Relaxed surfaces of Cs6CdBr6Cl2 (Fm-3m)

Miller indices refer to the conventional cell with roughly a = 14.3 Å. A slab's termination, or an adsorbate's site, needn't be the most stable one. Unless it was free, the lattice is the bulk crystal's, which may come from another functional.

A (100) slab (12 Br, 2 Cd, 4 Cl and 12 Cs atoms), relaxed in r2SCAN+rVV10 with the first 15 atoms held:
30
Lattice="9.9046 0 0 0 9.9046 0 0 0 27.5671" pbc="T T F"
Cs 4.952 0 12.373
Br 2.958 2.958 12.373
Br 6.946 2.958 12.373
Cs 0 4.952 12.373
Cd 4.952 4.952 12.373
Br 2.958 6.946 12.373
Br 6.946 6.946 12.373
Br 4.952 4.952 15.194
Cl 4.952 0 15.875
Cs 2.476 2.476 15.875
Cs 7.428 2.476 15.875
Cl 0 4.952 15.875
Cs 2.476 7.428 15.875
Cs 7.428 7.428 15.875
Br 0 0 16.557
Br 0 0 8.456
Cl 4.952 0 8.931
Cs 2.458 2.458 8.898
Cs 7.447 2.458 8.898
Cl 0 4.952 8.931
Cs 2.458 7.447 8.898
Cs 7.447 7.447 8.898
Br 4.952 4.952 9.528
Cd 0 0 19.227
Cs 4.952 0 19.477
Br 1.935 1.935 19.49
Br 7.97 1.935 19.49
Cs 0 4.952 19.477
Br 1.935 7.97 19.49
Br 7.97 7.97 19.49

A (110) slab (18 Br, 3 Cd, 6 Cl and 18 Cs atoms), relaxed in r2SCAN+rVV10:
45
Lattice="9.9046 0 0 0 14.0073 0 0 0 31.2369" pbc="T T F"
Br 3.994 0 7.073
Br 9.402 0 8.401
Cs 2.165 2.479 8.46
Cs 2.165 11.528 8.46
Cs 5.906 0 9.884
Cl 4.599 3.568 10.657
Cs 4.859 7.004 10.705
Cl 4.599 10.439 10.657
Br 9.529 2.811 10.875
Br 9.529 11.196 10.875
Cd 9.716 0 11.015
Br 2.298 0 12.003
Br 7.857 0 12.983
Cs 2.222 3.486 13.105
Cs 2.222 10.521 13.105
Cs 7.037 3.478 13.178
Cs 7.037 10.529 13.178
Br 2.732 7.004 13.554
Br 6.709 7.004 13.664
Cs 0.326 0 15.618
Cl 9.665 3.431 15.618
Br 4.597 4.212 15.618
Cd 4.665 7.004 15.618
Cs 9.706 7.004 15.618
Br 4.597 9.795 15.618
Cl 9.665 10.576 15.618
Br 6.709 7.004 17.573
Br 2.732 7.004 17.683
Cs 2.222 3.486 18.132
Cs 7.037 3.478 18.059
Cs 2.222 10.521 18.132
Cs 7.037 10.529 18.059
Br 7.857 0 18.254
Br 2.298 0 19.234
Cd 9.716 0 20.222
Br 9.529 2.811 20.362
Br 9.529 11.196 20.362
Cs 4.859 7.004 20.532
Cl 4.599 3.568 20.58
Cl 4.599 10.439 20.58
Cs 5.906 0 21.353
Br 9.402 0 22.836
Cs 2.165 2.479 22.777
Cs 2.165 11.528 22.777
Br 3.994 0 24.164

A (410) slab (36 Br, 6 Cd, 12 Cl and 36 Cs atoms), relaxed in r2SCAN+rVV10 with the first 38 atoms held:
90
Lattice="14.0073 0 0 -7.0036 28.8767 0 0 0 26.5491" pbc="T T F"
Br 0 16.325 11.587
Br 0 27.862 11.565
Cs 0 2.548 11.753
Cl 3.502 2.548 11.753
Cs 7.004 2.548 11.753
Cl 10.505 2.548 11.753
Cs -3.502 16.986 11.753
Cs 3.502 16.986 11.753
Br 7.004 6.111 11.941
Br 7.004 17.648 11.918
Cs 3.502 5.945 12.602
Cs 10.505 5.945 12.602
Br -4.183 20.384 12.602
Br 4.183 20.384 12.602
Cd 7.004 20.384 12.602
Br 0 5.78 13.263
Br 7.004 23.119 13.286
Cs 0 9.342 13.451
Cl 3.502 9.342 13.451
Cs 7.004 9.342 13.451
Cl 10.505 9.342 13.451
Cs -3.502 23.781 13.451
Cs 3.502 23.781 13.451
Br 0 12.905 13.639
Br 0 24.442 13.617
Cs 3.502 12.74 14.301
Cs 10.505 12.74 14.301
Br -2.82 27.178 14.301
Cd 0 27.178 14.301
Br 2.82 27.178 14.301
Br 7.004 1.037 14.985
Br 7.004 12.574 14.962
Cs 3.502 1.699 15.15
Cs 10.505 1.699 15.15
Cl -3.502 16.137 15.15
Cs 0 16.137 15.15
Cl 3.502 16.137 15.15
Cs 7.004 16.137 15.15
Br 0 3.515 8.411
Cs 3.425 3.641 8.421
Cs 10.582 3.641 8.421
Br 7.004 4.202 8.418
Cs 7.004 17.835 8.415
Cs 0 17.851 8.364
Cl -3.537 18.034 8.517
Cl 3.537 18.034 8.517
Br 0 21.321 8.771
Br 4.31 6.936 9.06
Br 9.697 6.936 9.06
Cs -3.47 21.303 9.24
Cs 3.47 21.303 9.24
Cd 7.004 6.824 9.373
Br 7.004 9.566 9.813
Br 7.004 21.063 9.842
Cs 3.493 10.257 9.984
Cs 10.514 10.257 9.984
Cs 0 24.576 10.079
Cs 7.004 24.631 10.101
Cl -3.498 24.671 10.105
Cl 3.498 24.671 10.105
Br 0 10.906 10.156
Br -2.67 13.645 10.718
Br 2.67 13.645 10.718
Cs -3.539 27.968 10.97
Cs 3.539 27.968 10.97
Cd 0 13.537 11.059
Br 7.004 27.98 11.054
Br 7.004 19.661 15.35
Br 0 2.431 15.567
Cd 0 5.11 15.843
Cs -3.477 19.506 15.978
Cs 3.477 19.506 15.978
Br 2.763 5.077 16.074
Br 11.244 5.077 16.074
Br 0 19.447 16.243
Br 0 7.695 16.795
Cl -3.496 22.882 16.779
Cs 0 22.9 16.805
Cl 3.496 22.882 16.779
Cs 7.004 22.904 16.838
Cs 3.438 8.427 16.941
Cs 10.569 8.427 16.941
Br 7.004 8.545 16.869
Br 0 26.484 17.026
Cd 7.004 11.175 17.27
Cs -3.55 26.143 17.614
Cs 3.55 26.143 17.614
Br 4.589 11.724 17.947
Br 9.419 11.724 17.947
Br 7.004 26.179 17.955

A (210) slab (24 Br, 4 Cd, 8 Cl and 24 Cs atoms), relaxed in r2SCAN+rVV10 with the first 22 atoms held:
60
Lattice="14.0073 0 0 -7.0036 15.6606 0 0 0 28.257" pbc="T T F"
Br 0 10.006 11.932
Br 7.004 5.003 12.583
Cs 3.502 4.698 13.193
Cs 10.505 4.698 13.193
Br -2.82 12.528 13.193
Cd 0 12.528 13.193
Br 2.82 12.528 13.193
Br 0 4.393 13.803
Br 0 15.051 14.454
Cs 3.502 0 14.759
Cs 10.505 0 14.759
Cl -3.502 7.83 14.759
Cs 0 7.83 14.759
Cl 3.502 7.83 14.759
Cs 7.004 7.83 14.759
Br 0 0.61 15.064
Br 0 11.267 15.715
Cd 0 3.132 16.325
Br 2.82 3.132 16.325
Br 11.187 3.132 16.325
Cs -3.502 10.962 16.325
Cs 3.502 10.962 16.325
Br 0 2.658 8.303
Cs 3.394 3.316 8.504
Cs 10.614 3.316 8.504
Cs 0 10.957 8.543
Cs 7.004 10.964 8.503
Cl -3.463 11.164 8.598
Cl 3.463 11.164 8.598
Br 7.004 3.78 8.66
Br 4.339 6.381 9.845
Br 9.668 6.381 9.845
Cd 7.004 6.111 10.17
Cs -3.591 14.11 10.152
Cs 3.592 14.11 10.152
Br 0 13.794 10.637
Br 7.004 13.659 10.707
Br 7.004 8.725 11.218
Cl 3.537 1.666 11.515
Cl 10.47 1.666 11.515
Cs -3.531 9.452 11.535
Cs 3.531 9.452 11.535
Cs 0 1.453 11.599
Cs 7.004 1.564 11.576
Br 7.004 10.786 16.564
Br 0 5.644 17.582
Cl -3.528 14.109 17.772
Cl 3.528 14.109 17.772
Cs 3.428 6.336 17.885
Cs 10.579 6.336 17.885
Cs 0 14.073 17.901
Cs 7.004 14.123 17.923
Br 7.004 6.485 17.961
Cd 7.004 9.05 18.654
Br 0 1.886 18.856
Cs 3.547 1.424 19.339
Cs 10.46 1.424 19.339
Br 7.004 1.498 19.467
Br 4.617 9.431 19.532
Br 9.39 9.431 19.532

A (511) slab (48 Br, 8 Cd, 16 Cl and 48 Cs atoms), relaxed in r2SCAN+rVV10 with the first 50 atoms held:
120
Lattice="19.8092 0 0 -4.9523 25.733 0 0 0 27.1628" pbc="T T F"
Br -1.994 17.143 11.691
Br 1.994 17.143 11.691
Br 7.91 17.143 11.691
Br 11.899 17.143 11.691
Br 4.952 3.627 12.216
Br 14.857 3.627 12.216
Cs 2.476 6.195 12.234
Cs 7.428 6.195 12.234
Cs 12.381 6.195 12.234
Cs 17.333 6.195 12.234
Cd 0 19.061 12.234
Cs 4.952 19.061 12.234
Cd 9.905 19.061 12.234
Cs 14.857 19.061 12.234
Br 0 8.763 12.252
Br 9.905 8.763 12.252
Br -1.994 20.98 12.776
Br 1.994 20.98 12.776
Br 7.91 20.98 12.776
Br 11.899 20.98 12.776
Cl 4.952 8.578 12.907
Cl 14.857 8.578 12.907
Cs 2.476 10.96 13.581
Cs 7.428 10.96 13.581
Cs 12.381 10.96 13.581
Cs 17.333 10.96 13.581
Cs 0 23.827 13.581
Cs 9.905 23.827 13.581
Cl 0 13.343 14.255
Cl 9.905 13.343 14.255
Br 2.958 0.94 14.387
Br 6.946 0.94 14.387
Br 12.863 0.94 14.387
Br 16.851 0.94 14.387
Cs 0 2.859 14.929
Cd 4.952 2.859 14.929
Cs 9.905 2.859 14.929
Cd 14.857 2.859 14.929
Br 4.952 13.157 14.911
Br 14.857 13.157 14.911
Cs -2.476 15.726 14.929
Cs 2.476 15.726 14.929
Cs 7.428 15.726 14.929
Cs 12.381 15.726 14.929
Br 0 18.294 14.947
Br 9.905 18.294 14.947
Br 2.958 4.778 15.472
Br 6.946 4.778 15.472
Br 12.863 4.778 15.472
Br 16.851 4.778 15.472
Cs 9.877 5.064 8.175
Cs 2.638 17.933 8.373
Cs 12.53 17.95 8.372
Br 1.934 7.821 8.87
Br 7.931 7.785 8.882
Br 11.82 7.788 8.861
Br 17.822 7.763 8.915
Cl 14.633 20.266 8.986
Cl 4.732 20.272 9.077
Cs 4.846 9.617 9.493
Cs 14.907 9.585 9.505
Br 9.898 19.833 9.529
Br 0.057 19.851 9.53
Cs -2.545 22.342 9.54
Cs 7.367 22.385 9.526
Br 4.938 25.095 9.503
Cs 2.379 22.603 9.617
Cs 12.281 22.569 9.627
Cd -0.027 9.461 9.665
Cd 9.883 9.573 9.711
Br 14.853 24.921 9.8
Br 11.813 11.489 9.911
Br -1.945 11.472 9.961
Br 1.909 11.531 10.021
Br 7.926 11.463 9.957
Cl -0.104 24.841 10.292
Cl 9.811 24.835 10.286
Cs 7.346 1.336 10.929
Cs 2.379 1.476 10.901
Cs 17.377 1.465 10.887
Cs -0.11 14.284 10.943
Cs 12.383 1.365 10.952
Cs 9.835 14.3 10.954
Cl 9.866 3.863 11.292
Cl -0.025 3.8 11.712
Cl 14.818 18.121 15.45
Cl 4.925 18.057 15.87
Cs 4.836 7.623 16.209
Cs 14.787 7.634 16.219
Cs 2.392 20.581 16.234
Cs 7.432 20.561 16.211
Cs -2.575 20.441 16.261
Cs 12.424 20.463 16.278
Cl -0.108 22.812 16.87
Cl 9.816 22.818 16.875
Br 12.89 10.431 17.148
Br 6.87 10.421 17.206
Br 16.742 10.407 17.197
Br 2.982 10.468 17.253
Br 14.856 22.735 17.366
Cd 4.932 12.348 17.452
Cd 14.835 12.458 17.497
Cs 2.376 25.043 17.543
Cs 12.285 25.092 17.538
Br 5.011 2.076 17.633
Br 14.849 2.08 17.634
Cs -2.549 25.317 17.625
Cs 7.372 25.263 17.635
Cs -0.109 12.327 17.656
Cs 9.952 12.314 17.672
Br 4.937 22.554 17.666
Cl 9.686 1.634 18.082
Cl -0.224 1.67 18.179
Br 6.871 14.115 18.309
Br 12.867 14.128 18.26
Br 16.789 14.13 18.279
Br 2.983 14.153 18.275
Cs 7.606 3.972 18.793
Cs 17.468 3.985 18.788
Cs 4.939 16.857 18.986
